Relaxed crystal structures

KAu3Te2 (P-3m1), relaxed in r2SCAN:
{"group": "P-3m1", "cell": {"a": 6.023, "c": 6.306}, "sites": [["K", "1a", 0, 0, 0], ["Au", "3f", 0.5, 0, 0.5], ["Te", "2d", "1/3", "2/3", 0.1847]]}

RbAg3Se2 (P-3m1), relaxed in r2SCAN:
{"group": "P-3m1", "cell": {"a": 5.855, "c": 6.34}, "sites": [["Rb", "1a", 0, 0, 0], ["Ag", "3f", 0.5, 0, 0.5], ["Se", "2d", "1/3", "2/3", 0.2073]]}

CsAu3Te2 (P63/mmc), relaxed in r2SCAN:
{"group": "P6_3/mmc", "cell": {"a": 5.934, "c": 15.877}, "sites": [["Cs", "2b", 0, 0, 0.25], ["Au", "6g", 0.5, 0, 0], ["Te", "4f", "1/3", "2/3", 0.127]]}

KCu3Te2 (P63/mmc), relaxed in r2SCAN:
{"group": "P6_3/mmc", "cell": {"a": 5.173, "c": 15.921}, "sites": [["K", "2b", 0, 0, 0.25], ["Cu", "6g", 0.5, 0, 0], ["Te", "4f", "1/3", "2/3", 0.1246]]}

KCu3Te2 (C2/m), relaxed in r2SCAN:
{"group": "C2/m", "cell": {"a": 16.279, "b": 4.25, "c": 8.706, "beta": 111.32}, "sites": [["K", "4i", 0.3653, 0, 0.9508], ["Cu", "4i", 0.561, 0, 0.4219], ["Cu", "4i", 0.0813, 0, 0.5957], ["Cu", "4i", 0.1962, 0, 0.4735], ["Te", "4i", 0.7001, 0, 0.6894], ["Te", "4i", 0.0223, 0, 0.2408]]}
